Relaxed structures from a DFT study of an O vacancy holding one H in amorphous In-Ga oxide (In:Ga = 1:5)

They can include metastable forms and reference structures, such as a clean host or a free molecule. Learned potentials proposed many of the starting structures, and made any amorphous part.

A periodic cell (Ga60HIn12O107, charge +1), relaxed in r2SCAN:
180
Lattice="12.9709 0 0 0 12.9709 0 0 0 12.9709" pbc="T T T"
O 5.777 1.842 0.111
O 7.621 8.309 0.12
O 9.31 10.756 0.089
O 5.857 11.015 0.142
O 8.22 0.391 0.173
Ga 6.42 12.922 0.273
Ga 3.929 1.351 0.377
Ga 0.3 3.09 0.403
O 6.275 5.295 0.369
O 12.855 6.269 0.402
O 2.464 7.612 0.394
Ga 11.835 7.793 0.383
O 12.82 9.357 0.36
O 0.179 11.825 0.468
Ga 9.066 2.015 0.556
Ga 4.704 6.269 0.6
O 10.236 5.517 0.675
Ga 1.201 0.332 0.824
O 1.694 4.27 0.836
O 2.954 12.872 0.771
O 8.022 3.435 1.04
In 5.947 3.47 1.509
O 11.969 3.71 1.557
Ga 5.005 11.015 1.772
O 0.446 1.659 1.851
O 3.843 2.378 1.949
Ga 0.032 10.532 1.917
Ga 9.582 10.771 1.885
Ga 11.914 5.538 1.961
O 5.538 12.787 1.963
O 5.042 7.484 2.099
O 9.956 1.832 2.157
In 8.929 4.915 2.181
O 4.339 5.007 2.163
O 11.307 7.562 2.209
In 7.048 8.365 2.211
Ga 2.812 3.874 2.27
In 2.74 8.286 2.351
O 3.463 10.253 2.45
Ga 11.786 2.155 2.62
O 11.286 10.781 2.597
O 8.326 6.822 2.788
O 0.877 9.121 2.886
O 8.976 9.332 2.877
O 6.29 10.222 2.878
O 0.984 11.826 3.021
O 8.76 12.071 3
O 0.356 6.112 3.14
O 6.277 2.461 3.277
O 11.454 0.464 3.53
In 4.877 1.003 3.543
O 10.634 5.291 3.499
Ga 9.62 0.654 3.616
Ga 9.845 7.735 3.562
Ga 4.778 6.38 3.655
Ga 12.759 7.833 3.683
O 3.004 6.889 3.832
Ga 2.537 11.172 3.783
O 7.75 4.597 3.941
Ga 7.309 11.31 3.948
O 2.145 4 4.013
Ga 0.079 12.952 4.211
O 12.121 2.896 4.314
O 3.618 12.515 4.385
O 6.252 7.498 4.548
O 1.324 1.24 4.58
Ga 1.573 5.813 4.601
O 11.31 8.559 4.635
In 10.765 10.641 4.629
Ga 7.282 3.021 4.678
O 8.75 1.815 4.752
O 6.498 12.762 4.829
Ga 11.329 4.416 4.936
Ga 7.58 6.199 4.851
O 3.917 2.11 5.085
Ga 0.855 2.954 5.133
O 5.029 5.194 5.059
O 9.124 7.186 5.302
O 0.729 7.363 5.315
O 7.84 10.311 5.397
O 2.142 10.366 5.422
Ga 3.829 3.861 5.518
O 12.361 11.78 5.505
Ga 2.852 0.706 5.716
O 0.064 4.781 5.707
O 9.629 12.448 5.668
Ga 8.079 0.876 6.227
O 2.586 5.227 6.218
O 6.691 2.269 6.282
In 6.651 8.811 6.291
O 5.204 10.401 6.392
Ga 5.706 12.18 6.415
O 10.339 4.185 6.521
O 7.74 5.45 6.58
O 10.329 10.039 6.581
O 3.256 8.189 6.702
Ga 1.418 8.258 6.727
Ga 3.483 10.025 6.726
Ga 0.821 11.155 6.736
O 11.306 6.674 6.83
O 1.646 12.795 6.765
O 1.575 2.605 6.877
Ga 9.533 5.984 6.852
Ga 11.286 8.512 6.859
O 4.259 0.103 7.041
In 4.237 6.334 6.993
Ga 8.737 10.973 6.981
Ga 11.052 12.593 7.008
O 11.662 1.401 7.082
O 12.961 9.426 7.061
Ga 12.838 5.774 7.289
O 4.427 3.814 7.367
O 7.296 12.517 7.412
Ga 10.425 2.654 7.593
O 5.896 7.378 7.602
O 8.901 1.591 7.772
Ga 5.908 2.855 7.876
O 7.745 9.722 7.955
O 2.243 10.367 8.042
In 0.588 1.036 8.07
O 0.963 7.079 8.104
O 12.532 11.958 8.08
In 2.342 4.061 8.181
O 9.762 12.015 8.292
In 7.151 6.04 8.582
O 9.159 6.56 8.622
O 0.104 4.591 8.668
O 7.166 3.909 8.79
Ga 3.98 0.232 8.869
O 3.402 5.786 8.896
O 11.152 8.526 8.872
Ga 8.38 0.145 9.049
O 5.258 1.59 9.144
In 12.172 10.26 9.175
O 2.323 0.825 9.363
O 10.338 3.042 9.437
Ga 2.138 6.903 9.554
O 4.17 11.53 9.642
Ga 7.683 10.061 9.722
O 12.891 1.653 9.942
Ga 8.507 3.171 9.85
Ga 2.671 10.357 9.898
Ga 10.134 7.445 9.999
O 2.239 3.62 10.212
O 2.863 8.431 10.203
O 7.764 1.539 10.308
Ga 12.695 5.159 10.388
O 8.053 11.762 10.357
O 0.893 10.476 10.465
O 10.969 5.821 10.648
O 6.665 6.504 10.603
O 8.655 8.692 10.569
O 6.114 9.66 10.631
Ga 1.742 1.868 10.777
Ga 11.474 2.336 10.821
Ga 5.91 1.735 10.934
O 5.577 3.668 11.031
O 1.117 6.235 10.967
O 11.37 10.833 11.056
H 11.064 11.779 11.052
O 8.519 4.44 11.223
Ga 3.738 3.926 11.275
Ga 5.076 11.128 11.341
O 5.592 12.944 11.512
Ga 6.801 4.966 11.618
Ga 6.531 8.098 11.567
O 12.372 3.841 11.673
O 3.464 2.119 11.755
O 3.397 10.353 11.796
Ga 9.293 12.452 11.812
Ga 10.271 4.665 12.046
O 10.635 8.075 12.017
Ga 3.364 8.541 11.991
Ga 12.967 10.663 12.042
O 10.214 2.652 12.189
O 3.498 5.417 12.319
O 0.859 1.596 12.378
O 4.946 7.769 12.427
Ga 9.147 9.057 12.351
Ga 1.649 5.955 12.8

A periodic cell (Ga60HIn12O107, charge +1), relaxed in HSE06:
180
Lattice="12.9709 0 0 0 12.9709 0 0 0 12.9709" pbc="T T T"
O 5.758 1.851 0.12
O 7.614 8.321 0.109
O 9.323 10.759 0.1
O 5.845 11.042 0.146
O 8.202 0.413 0.161
O 6.266 5.259 0.344
Ga 6.408 12.94 0.28
Ga 3.919 1.363 0.382
Ga 0.299 3.09 0.403
O 12.856 6.272 0.398
O 2.474 7.61 0.393
Ga 11.823 7.785 0.379
O 12.787 9.359 0.37
O 0.195 11.814 0.487
Ga 9.076 2.017 0.565
Ga 4.715 6.25 0.599
O 10.232 5.494 0.674
Ga 1.194 0.34 0.803
O 1.691 4.27 0.839
O 2.941 12.884 0.751
O 8.036 3.42 1.097
In 5.956 3.462 1.507
O 11.975 3.7 1.555
O 0.444 1.65 1.842
Ga 5.012 11.02 1.782
Ga 0.022 10.531 1.933
Ga 9.583 10.77 1.897
O 3.827 2.373 1.958
Ga 11.911 5.528 1.954
O 5.52 12.796 1.968
O 9.986 1.779 2.14
O 5.072 7.466 2.091
In 8.933 4.926 2.192
O 4.349 4.999 2.155
O 11.297 7.536 2.193
In 7.058 8.364 2.194
Ga 2.818 3.88 2.267
In 2.736 8.292 2.341
O 3.476 10.245 2.471
Ga 11.796 2.148 2.624
O 11.281 10.794 2.619
O 8.32 6.82 2.785
O 8.967 9.317 2.845
O 0.877 9.107 2.866
O 6.302 10.218 2.864
O 8.746 12.066 2.991
O 0.349 6.106 3.136
O 0.978 11.802 3.054
O 6.239 2.484 3.291
In 4.86 1.012 3.541
O 10.641 5.256 3.483
Ga 9.845 7.745 3.55
O 11.466 0.476 3.565
Ga 9.632 0.625 3.611
Ga 4.785 6.387 3.651
Ga 12.757 7.824 3.666
O 3.009 6.891 3.801
Ga 2.542 11.167 3.795
Ga 7.311 11.302 3.949
O 2.149 4.006 4.008
O 7.766 4.592 3.958
Ga 0.089 12.95 4.226
O 12.142 2.901 4.312
O 3.611 12.523 4.38
O 1.326 1.24 4.597
Ga 1.578 5.818 4.589
O 6.259 7.492 4.569
O 11.313 8.558 4.587
O 8.732 1.778 4.731
Ga 7.288 3.011 4.666
In 10.829 10.617 4.657
O 6.486 12.747 4.825
Ga 11.34 4.412 4.929
Ga 7.593 6.199 4.856
O 3.909 2.113 5.096
Ga 0.869 2.961 5.13
O 5.015 5.207 5.058
O 9.156 7.15 5.276
O 0.742 7.372 5.291
O 7.817 10.299 5.4
O 2.146 10.377 5.441
Ga 3.832 3.867 5.519
O 12.377 11.783 5.528
Ga 2.856 0.7 5.718
O 0.063 4.795 5.702
O 9.65 12.41 5.655
Ga 8.068 0.875 6.221
O 2.587 5.23 6.209
O 6.703 2.283 6.282
In 6.627 8.816 6.299
O 5.192 10.397 6.408
Ga 5.707 12.171 6.411
O 10.357 4.192 6.521
O 7.761 5.472 6.592
O 10.319 9.993 6.574
O 3.245 8.193 6.707
Ga 1.409 8.253 6.71
Ga 3.476 10.023 6.743
Ga 9.549 5.998 6.846
Ga 0.834 11.164 6.761
O 1.646 12.81 6.779
O 1.554 2.627 6.886
O 11.318 6.697 6.862
O 4.257 0.084 7.042
In 4.226 6.341 6.99
Ga 11.297 8.521 6.967
Ga 8.744 10.958 6.961
Ga 11.052 12.597 7.007
O 11.661 1.398 7.094
O 0.001 9.432 7.077
Ga 12.84 5.769 7.287
O 4.424 3.819 7.364
O 7.298 12.52 7.394
Ga 10.426 2.656 7.587
O 5.893 7.361 7.591
O 8.914 1.58 7.75
Ga 5.907 2.866 7.871
O 7.734 9.731 7.949
In 0.586 1.051 8.069
O 0.958 7.083 8.091
O 2.251 10.384 8.06
O 12.531 11.961 8.088
In 2.346 4.068 8.174
O 9.759 12.005 8.27
In 7.172 6.055 8.572
O 9.171 6.596 8.618
O 0.107 4.609 8.675
O 7.164 3.922 8.787
Ga 3.967 0.232 8.865
O 3.382 5.797 8.875
O 11.18 8.558 8.93
Ga 8.383 0.136 9.025
O 5.249 1.592 9.127
In 12.196 10.294 9.21
O 2.316 0.833 9.363
O 10.327 3.037 9.429
Ga 2.121 6.905 9.546
Ga 7.678 10.067 9.715
O 4.157 11.544 9.663
Ga 8.501 3.17 9.841
O 12.882 1.656 9.936
Ga 2.676 10.354 9.915
Ga 10.132 7.458 10.023
O 2.255 3.612 10.191
O 2.849 8.424 10.206
O 7.757 1.538 10.273
O 8.049 11.768 10.334
Ga 12.684 5.162 10.393
O 0.901 10.472 10.494
O 6.682 6.504 10.591
O 8.656 8.711 10.57
O 6.119 9.667 10.639
O 10.957 5.821 10.655
Ga 1.731 1.876 10.772
Ga 11.467 2.339 10.816
Ga 5.916 1.727 10.906
O 5.565 3.652 11.016
O 1.116 6.227 10.964
O 11.391 10.872 11.07
H 11.087 11.81 11.072
O 8.504 4.42 11.225
Ga 3.731 3.919 11.279
Ga 5.077 11.137 11.347
O 5.589 12.96 11.516
Ga 6.785 4.957 11.59
Ga 6.532 8.096 11.558
O 12.367 3.837 11.664
O 3.43 2.135 11.776
O 3.414 10.33 11.795
Ga 9.284 12.481 11.8
Ga 10.255 4.659 12.043
O 10.615 8.073 12.023
Ga 3.376 8.521 11.982
Ga 12.969 10.661 12.065
O 10.208 2.657 12.183
O 3.493 5.407 12.324
O 0.835 1.598 12.367
O 4.951 7.738 12.411
Ga 9.139 9.075 12.352
Ga 1.649 5.956 12.8
